Relaxed structures: amorphous As25Sb5Te45Se25

A learned potential made each cell by melting and quenching, and DFT then relaxed it at 0 K.

A cell of the glass, with its volume free (25 As, 5 Sb, 25 Se and 45 Te atoms), relaxed in r2SCAN+rVV10:
100
Lattice="14.865 0 0 0 14.865 0 0 0 14.865" pbc="T T T"
Te 2.729 4.9 0.012
As 5.659 1.176 0.905
Se 13.56 11.198 0.948
Te 1.772 1.198 1.305
Te 0.338 9.015 1.374
As 5.023 11.534 1.557
Te 14.283 2.618 1.96
Te 2.635 7.019 2.04
Te 3.807 3.074 2.058
Te 11.311 4.485 2.249
Te 7.605 11.426 2.163
As 12.746 0.391 2.371
Te 6.914 5.244 2.513
As 7.596 8.786 2.518
Se 4.297 13.471 2.818
Se 10.71 13.011 2.899
Te 8.829 3.314 2.968
Te 10.17 8.632 3.207
Sb 13.147 11.683 3.489
As 14.057 6.013 3.602
Te 7.37 0.151 3.742
Se 14.321 14.013 3.708
Te 1.296 10.941 3.985
Se 11.392 1.418 4.097
Se 1.532 6.196 4.202
Te 4.357 9.487 4.191
As 5.804 13.055 4.667
Se 12.919 7.685 4.942
As 6.853 8.894 4.872
As 4.161 1.35 4.99
As 10.931 14.086 5.027
Te 13.667 3.892 5.149
Te 7.024 6.267 5.127
Sb 10.436 6.519 5.089
Se 1.965 2.097 5.587
Se 8.775 0.005 5.837
Te 9.294 11.096 5.882
Te 5.742 3.122 6.064
Se 4.674 14.27 6.395
Sb 1.091 10.279 6.673
Te 11.867 10.455 6.742
As 2.217 4.201 6.826
Te 3.766 9.373 6.938
Se 13.306 1.122 7.271
Se 9.814 3.101 7.266
Te 13.438 5.152 7.625
Te 10.093 7.641 7.726
Se 12.657 12.613 7.822
Se 1.542 12.648 7.855
Te 7.784 12.106 7.953
Te 4.274 3.632 8.354
Se 7.884 6.481 8.357
As 0.467 1.443 8.507
As 3.807 12.32 8.536
As 0.6 3.965 8.723
As 7.812 0.836 8.916
Sb 11.702 2.344 8.978
Se 7.213 9.741 9.052
Sb 9.336 4.591 9.329
Se 13.585 8.513 9.895
Te 10.142 0.141 9.961
Te 3.768 14.519 10.068
As 14.522 10.697 10.184
As 12.531 12.248 10.235
Te 7.223 2.974 10.318
Te 3.301 10.318 10.331
Te 10.493 10.596 10.311
Te 14.091 0.667 10.71
Te 6.417 14.149 10.67
As 5.658 9.315 10.786
Se 2.344 3.638 11.018
Se 10.648 6.969 11.579
Te 5.394 5.584 11.716
As 12.086 8.886 11.76
Te 1.553 5.924 12.022
Te 13.799 4.832 12.198
Te 8.92 12.371 12.428
Te 4.37 3.076 12.595
As 8.918 8.403 12.64
Se 0.026 10.632 12.586
As 1.353 12.639 12.692
Te 0.764 1.449 12.941
Te 10.784 3.917 12.967
As 8.324 1.271 13.235
Te 6.438 10.256 13.247
Se 14.426 7.793 14.044
Te 4.326 8.596 14.044
Te 11.192 11.945 14.043
As 4.982 12.721 14.126
As 5.733 6.348 14.164
Te 14.598 14.077 14.242
Se 4.094 0.262 14.263
Se 8.098 6.836 14.288
Te 10.689 1.541 14.364
Se 6.838 2.858 14.42
Se 2.757 11.658 14.39
Te 10.447 9.329 14.638
As 13.763 5.563 14.725
Te 7.891 13.992 14.713
As 11.243 5.775 14.831

A cell of the glass, with its volume free (25 As, 5 Sb, 25 Se and 45 Te atoms), relaxed in r2SCAN+rVV10:
100
Lattice="14.9168 0 0 0 14.9168 0 0 0 14.9168" pbc="T T T"
Se 14.141 10.537 0.247
Se 6.89 11.979 0.324
As 1.227 11.864 0.383
Te 10.23 1.922 0.528
As 0.008 13.977 0.922
Sb 10.119 6.457 1.085
As 7.794 2.747 1.173
As 13.828 7.092 1.263
As 1.749 0.784 1.449
Se 10.205 12.923 1.359
Se 12.369 5.18 1.508
Te 6.914 0.29 1.871
Se 0.071 2.379 2.073
As 2.94 9.048 2.209
Se 3.835 3.678 2.288
Te 5.568 9.3 2.251
Te 3.979 12.984 2.27
Se 0.792 5.979 2.392
Te 5.364 6.609 2.528
Sb 11.1 9.773 2.623
As 1.973 11.339 2.681
Se 13.813 13.251 2.959
Te 11.511 14.339 3.106
Se 9.785 7.675 3.373
Se 13.511 9.098 3.447
Te 7.956 3.783 3.569
Te 2.737 0.022 3.772
As 5.481 2.757 3.822
Se 12.393 2.358 4.35
As 14.724 1.732 4.382
As 14.371 5.616 4.399
Te 8.145 0.19 4.465
Se 10.225 10.647 5.121
Te 7.25 12.587 5.121
Te 0.861 3.81 5.665
Te 4.593 4.454 5.706
As 13.045 8.466 5.731
As 4.83 13.385 5.844
Se 0.229 7.299 5.956
Te 3.691 11.042 6.124
Se 11.291 5.142 6.185
Sb 11.992 12.139 6.237
Se 6.192 8.213 6.472
As 12.074 2.908 6.698
Se 14.037 10.439 6.659
As 6.917 4.974 6.872
Se 9.838 2.107 7.03
As 5.691 1.73 7.309
Te 1.3 13.168 7.302
Te 14.344 0.332 7.424
As 5.857 10.38 7.618
Te 10.145 14.502 7.635
Te 3.133 1.78 7.993
Te 9.266 9.652 7.992
Te 3.458 6.377 8.319
As 5.1 13.241 8.301
As 6.095 6.789 8.376
Te 10.209 5.546 8.462
Se 10.861 11.63 8.604
Se 6.701 3.402 8.707
Se 6.588 0.084 8.814
As 2.954 14.306 9.068
Te 1.305 9.516 9.379
Te 12.34 14.792 9.373
Te 11.947 7.498 9.612
Sb 14.268 11.572 9.631
Se 5.2 9.565 9.749
Te 13.914 3.534 9.936
Te 0.339 5.888 9.971
Se 8.422 9.369 10.335
As 2.819 5.152 10.578
Te 3.222 11.149 10.65
Te 9.42 1.294 11.108
Te 10.003 7.585 11.499
Te 12.634 10.139 11.538
Te 6.287 5.715 11.811
Te 0.857 12.69 11.85
Te 5.322 2.227 11.912
Te 5.488 13.39 11.922
Te 8.737 4.46 11.994
Se 3.267 7.102 12.012
As 13.946 0.693 12.073
Te 10.356 13.855 12.23
Te 13.139 3.127 12.57
Te 1.609 0.667 12.716
As 7.758 2.157 12.929
Sb 0.115 9.597 12.89
Te 14.581 6.745 13.542
Te 5.142 11.206 13.495
Te 7.232 8.255 13.746
Te 1.959 3.421 13.917
Te 4.813 0.432 13.99
Te 12.646 14.327 14.01
As 2.303 6.532 14.16
Se 2.783 8.908 14.702
Te 6.174 5.709 14.806
As 4.41 3.217 14.853
Se 11.35 8.424 14.893
Te 8.836 10.217 14.864
As 8.993 14.531 14.901

A cell of the glass, with its volume free (25 As, 5 Sb, 25 Se and 45 Te atoms), relaxed in r2SCAN+rVV10:
100
Lattice="14.7964 0 0 0 14.7964 0 0 0 14.7964" pbc="T T T"
Te 4.532 10.249 0.32
Se 11.889 1.704 0.596
Se 13.011 4.905 0.636
Te 0.994 8.807 0.568
Te 7.773 12.937 0.655
Te 8.904 3.844 0.84
Te 14.499 13.75 0.768
Te 6.454 1.183 0.945
Te 8.452 10.258 0.999
As 6.511 6.996 1.053
As 13.305 8.091 1.065
Te 4.897 12.846 1.06
Te 9.965 6.385 1.206
As 0.333 1.502 1.277
Te 3.896 6.844 1.404
As 3.597 4.202 1.483
As 6.498 4.591 1.515
Se 1.18 4.417 1.954
Se 2.583 0.836 2.075
Se 12.934 10.171 2.237
Te 10.531 0.493 2.422
As 1.821 13.37 2.408
As 11.047 9.013 3.282
As 7.382 10.363 3.432
Te 7.839 2.153 3.643
Se 3.052 9.933 3.831
Se 13.489 2.46 3.884
Se 4.032 3.796 3.871
As 6.359 4.385 4.011
As 12.547 7.18 4.137
Te 12.47 13.085 4.084
Te 8.048 7.926 4.21
Se 9.074 11.766 4.446
As 11.189 2.101 4.478
As 4.123 7.912 4.555
Se 10.892 5.53 4.735
Te 1.214 14.306 4.745
Sb 0.785 8.905 5.121
Te 4.884 14.084 5.061
Se 2.125 6.69 5.242
As 10.866 10.387 5.344
Te 7.453 0.078 5.504
As 13.88 4.176 5.56
Te 14.542 12.151 5.723
Te 11.336 14.74 6.055
Se 13.22 7.81 6.352
As 3.7 1.219 6.499
Se 1.169 3.272 6.457
Te 9.227 8.709 6.604
Se 5.06 8.896 6.627
As 3.567 10.747 6.841
Sb 11.015 5.924 7.324
Te 12.376 3.335 7.549
Se 1.478 9.755 7.548
Te 8.663 4.205 7.597
Te 6.835 6.234 7.553
Te 7.808 12.291 7.722
Se 5.601 1.994 7.806
Te 2.588 14.371 8.238
Te 12.4 12.489 8.512
As 5.535 13.326 8.588
As 0.285 0.798 8.687
Sb 0.75 4.581 8.699
Te 3.56 5.14 8.841
Te 9.397 0.959 8.91
Te 4.497 11.058 9.351
Te 11.237 9.357 9.699
Te 13.738 8.03 9.837
Te 7.169 7.579 10.028
As 4.745 1.779 10.068
Se 1.068 2.475 10.219
Te 3.652 7.495 10.208
Te 8.618 11.622 10.361
Te 10.66 13.585 10.387
Te 14.568 13.596 10.405
Te 9.842 7.036 10.635
Se 6.412 3.413 10.801
Te 6.016 14.398 10.973
Sb 9.729 2.697 11.169
Te 13.153 5.305 11.299
Sb 0.969 9.674 11.332
Te 12.536 2.497 11.572
Se 1.879 14.262 12.034
Te 3.766 10.737 12.492
Te 10.929 11.122 12.504
Se 3.44 4.64 12.832
Se 9.234 0.772 12.9
As 4.081 6.983 12.864
Se 14.473 11.306 12.888
As 5.651 3.674 13.068
Te 6.786 6.823 13.149
Se 1.064 7.673 13.097
As 11.517 0.266 13.473
Te 4.694 1.234 13.557
As 1.736 12.501 13.575
Se 12.196 8.233 13.715
Se 0.667 2.239 13.817
As 11.518 5.894 13.776
As 0.418 4.593 14.431
Te 10.846 12.723 14.764

A cell of the glass, with its volume free (25 As, 5 Sb, 25 Se and 45 Te atoms), relaxed in r2SCAN+rVV10:
100
Lattice="14.7914 0 0 0 14.7914 0 0 0 14.7914" pbc="T T T"
Te 1.676 5.656 0.053
Te 5.576 9.56 0.076
Te 9.18 11.694 0.178
Te 1.265 0.083 0.46
Se 8.635 2.205 0.722
Te 12.072 8.698 0.674
As 6.592 11.899 0.715
As 10.453 0.597 1.22
Te 0.656 8.374 1.325
Te 12.343 12.799 1.321
Se 12.355 2.048 1.526
Te 0.065 11.523 1.71
Se -0.001 4.01 2.08
Se 4.969 6.178 2.198
Te 7.924 6.357 2.61
Te 3.686 2.344 2.682
Sb 2.506 5.026 2.729
As 12.935 5.385 2.771
Te 6.993 14.724 2.918
Te 3.705 10.764 3
Te 3.66 13.576 3.087
Te 9.039 10.961 3.23
As 11.418 3.424 3.351
Te 9.661 0.515 3.73
As 11.4 12.108 3.691
As 7.308 4.003 3.809
Te 10.388 6.917 3.887
Se 12.843 10.185 3.902
Te 14.163 0.774 3.988
Te 1.042 7.788 4.001
As 4.585 6.615 4.526
As 6.693 12.849 4.749
Te 6.437 8.453 4.851
Te 13.643 6.42 5.134
As 12.914 2.707 5.269
Te 3.164 2.237 5.498
Se 8.979 3.758 5.532
Se 5.738 4.724 5.509
Se 1.406 4.24 5.55
Te 4.452 10.198 5.686
Te 4.505 13.982 5.836
Te 9.572 9.904 5.854
Te 1.058 0.37 6.1
As 9.156 6.099 6.082
Te 0.848 10.337 6.309
As 12.942 10.392 6.33
As 8.382 13.686 6.433
Se 12.524 12.743 6.636
Se 11.474 1.373 6.723
Se 11.092 5.668 7.462
As 8.289 11.447 7.499
Te 2.021 5.207 7.85
Te 6.589 14.784 7.997
Te 4.745 6.435 8.304
Te 1.214 12.132 8.362
As 12.113 2.675 8.65
As 10.981 7.853 8.58
Se 13.335 8.146 8.929
Te 5.725 10.541 8.973
Sb 2.624 8.198 9.074
Te 7.068 8.16 9.089
Te 12.692 12.079 9.099
As 13.982 5.898 9.469
Se 4.278 2.524 9.614
Te 9.876 11.448 9.603
Se 10.026 2.385 9.876
Sb 0.835 2.379 10.042
As 6.654 3.149 10.032
Se 1.958 0.011 10.146
Se 13.287 1.072 10.084
Se 1.295 10.649 10.412
Sb 8.401 14.316 10.505
As 4.157 0.559 10.979
As 12.071 5.185 11.019
Te 1.207 6.542 11.034
Te 10.314 7.128 11.008
Te 4.104 9.655 11.253
Se 6.49 5.032 11.518
Se 7.05 1.511 11.759
Se 7.001 12.505 11.782
As 11.274 2.046 11.948
Sb 4.019 4.508 12.278
As 14.422 12.676 12.319
Te 6.534 8.624 12.387
Te 12.17 11.287 12.419
Se 1.2 2.932 12.493
Te 10.482 14.467 12.636
As 13.034 8.852 12.943
As 3.096 1.07 13.3
Se 0.612 9.318 13.253
Te 9.22 3.507 13.422
Te 13.163 5.283 13.406
Te 13.818 0.117 13.71
Se 3.822 6.694 13.698
As 6.466 13.715 13.781
Se 4.093 13.587 13.854
As 1.086 11.599 14.031
Se 4.574 2.692 14.279
Te 9.479 8.954 14.477
Te 10.724 5.594 14.662

A cell of the glass, with its volume free (25 As, 5 Sb, 25 Se and 45 Te atoms), relaxed in r2SCAN+rVV10:
100
Lattice="14.8518 0 0 0 14.8518 0 0 0 14.8518" pbc="T T T"
Te 12.41 12.158 0.036
As 2.028 6.196 0.085
Te 6.316 2.389 0.448
Te 10.79 6.628 0.447
Se 0.402 0.756 0.585
Te 6.522 9.129 0.748
As 2.649 10.065 1.072
Te 4.948 11.361 1.051
As 1.406 12.203 1.27
As 10.42 3.158 1.528
Se 13.783 7.422 1.579
Se 12.818 3.306 1.655
Te 10.047 12.579 1.847
As 13.222 0.908 1.852
Te 10.195 8.804 2.013
Te 13.918 11.222 2.106
Se 1.755 3.432 2.352
Te 3.362 6.723 2.353
Te 5.977 14.729 2.363
Te 7.356 5.757 2.54
As 1.698 1.04 2.699
Te 9.824 1.581 3.516
As 3.09 9.658 3.483
Te 7.62 12.91 3.604
Sb 0.411 6.813 3.688
Se 14.486 0.76 3.911
As 9.069 7.366 3.866
Sb 3.425 4.081 4.227
Te 3.543 12.259 4.187
Te 6.239 1.916 4.254
Se 0.859 9.351 4.37
Se 7.889 9.278 4.77
Te 9.476 3.964 4.932
Se 12.957 6.649 5.058
Te 1.174 12.825 5.43
Se 2.503 1.81 5.516
Sb 10.265 11.784 5.623
As 12.517 2.522 5.803
Te 4.286 7.471 5.885
Se 12.081 9.974 5.931
As 4.665 0.832 6.009
Te 2.154 5.743 6.313
Se 11.99 13.669 6.433
Te 13.718 4.753 6.581
Te 6.619 6.108 6.629
Te 9.991 6.863 6.918
As 7.851 8.385 7.063
Se 9.207 1.046 7.193
As 10.487 3.104 7.185
Se 13.991 1.44 7.43
Te 5.659 2.769 7.52
Se 5.365 11.104 7.579
Sb 13.575 11.378 7.611
Se 0.19 8.957 7.765
As 7.09 12.752 7.79
Te 2.091 14.039 7.822
Se 9.12 11.417 7.941
As 2.269 10.223 7.991
As 10.752 14.494 8.37
Sb 2.83 3.208 8.552
As 11.25 7.761 9.105
As 12.312 1.472 9.175
Te 3.449 8.512 9.651
As 5.749 9.887 9.683
Se 12.06 10.938 9.731
Te 1.44 12.049 9.703
As 9.395 4.792 9.892
Te 3.79 0.932 10.019
Te 0.154 3.494 10.004
Se 11.673 5.584 10.057
Te 14.58 7.774 10.237
Se 3.434 4.93 10.431
Se 9.311 8.525 10.357
Te 7.209 13.076 10.432
Se 13.361 14.76 10.68
Se 6.353 6.559 10.803
Se 9.563 0.803 11.013
As 5.61 4.296 11.226
As 13.803 10.185 11.23
Te 4.936 11.685 11.41
As 8.666 6.539 11.533
Te 1.988 0.972 12.104
Te 9.242 3.184 12.075
As 11.387 14.466 12.078
Te 2.399 9.893 12.172
Te 12.203 3.581 12.62
Te 0.261 4.048 12.751
Te 13.739 6.882 12.947
Se 12.387 9.305 12.971
Te 6.136 0.798 13.082
Te 3.815 7.196 13.305
Te 1.076 12.268 13.545
Te 8.244 10.052 13.612
Te 3.74 14.199 13.58
As 12.152 1.228 13.808
Te 4.736 4.419 13.765
Te 8.485 12.644 14.381
Te 8.1 6.128 14.723
As 0.492 8.123 14.734
Se 9.967 1.325 14.778

A cell of the glass, with its volume free (25 As, 5 Sb, 25 Se and 45 Te atoms), relaxed in r2SCAN+rVV10:
100
Lattice="14.7982 0 0 0 14.7982 0 0 0 14.7982" pbc="T T T"
As 7.757 1.261 0.103
Te 1.069 1.442 0.086
Se 2.513 5.993 0.085
Te 13.108 1.77 0.18
Te 9.827 13.469 0.377
Se 5.441 7.53 0.586
Se 6.616 3.338 0.698
As 12.146 6.573 0.657
As 0.429 5.095 0.997
Sb 5.912 10.111 1.017
As 8.859 4.195 1.087
As 8.594 7.576 1.124
Se 14.311 7.315 1.455
Te 4.431 0.916 1.796
Te 7.465 12.996 1.941
Te 3.154 13.055 1.879
Se 10.847 7.986 2.083
Te 12.49 10.886 2.211
Te 12.099 4.351 2.285
Te 2.62 10.053 2.268
As 12.774 13.493 2.371
Sb 4.8 7.155 3.098
Te 3.561 4.55 3.159
Se 7.102 9.439 3.25
Se 0.892 0.786 3.51
As 8.737 11.259 3.501
Se 7.008 5.85 3.556
Te 9.315 1.154 3.744
As 0.044 13.308 3.761
Te 4.996 12.546 3.939
As 5.66 0.38 4.03
Te 10.874 13.712 4.222
As 0.172 4.582 4.321
As 5.784 3.904 4.401
Te 12.633 5.777 4.608
Te 14.32 2.12 5.248
As 10.896 2.752 5.152
Te 3.688 1.329 5.455
Se 10.184 9.072 5.499
Te 14.557 9.343 5.52
Te 12.15 10.844 5.672
Te 7.796 12.232 5.775
Te 9.265 4.696 5.918
Se 14.051 13.313 6.036
Te 2.729 8.27 6.064
Se 1.395 5.513 6.185
Se 5.355 4.777 6.649
Te 4.263 10.541 6.7
Te 1.709 12.381 6.735
Te 7.203 8.024 6.842
Se 7.209 1.558 7.017
As 8.79 10.07 7.185
Te 11.423 1.3 7.305
As 14.164 6.083 7.461
As 7.389 3.891 7.656
As 4.936 1.483 7.781
Te 1.3 0.638 7.955
As 0.704 9.622 7.976
As 5.337 8.873 8.491
Te 5.204 13.783 8.57
Te 10.868 5.422 8.786
Te 1.97 3.179 8.941
Te 14.093 3.881 8.954
Se 11.34 12.984 8.96
Se 0.006 7.567 9.177
Te 10.078 2.765 9.253
Se 14.195 11.369 9.307
Te 8.859 13.514 9.291
Se 10.999 9.163 9.556
Sb 2.555 13.511 9.575
As 3.576 7.027 9.916
Te 6.734 10.186 10.248
As 12.093 11.14 10.434
Te 7.721 6.507 10.466
Se 2.807 9.145 10.765
Te 13.886 0.567 10.936
Se 2.217 5.396 11.282
Te 11.775 5.897 11.437
Te 7.78 3.824 11.521
Te 4.978 4.024 11.579
As 5.39 6.606 11.621
As 9.322 14.707 11.605
Se 3.176 0.545 11.672
As 10.544 8.229 11.764
Sb 1.117 2.189 12.144
Se 4.772 12.397 12.134
Te 6.938 0.846 12.33
Sb 4.784 9.802 12.428
Te 9.196 12.357 12.739
As 1.111 6.656 13.017
Te 12.857 8.841 13.037
Te 12.663 14.454 13.268
Se 14.298 4.867 13.52
As 3.326 13.696 13.609
Te 0.98 12.361 13.719
Se 9.136 5.933 14.236
Te 8.229 9.526 14.17
Se 12.657 11.044 14.3
Te 2.051 9.905 14.357
Se 9.829 2.462 14.46
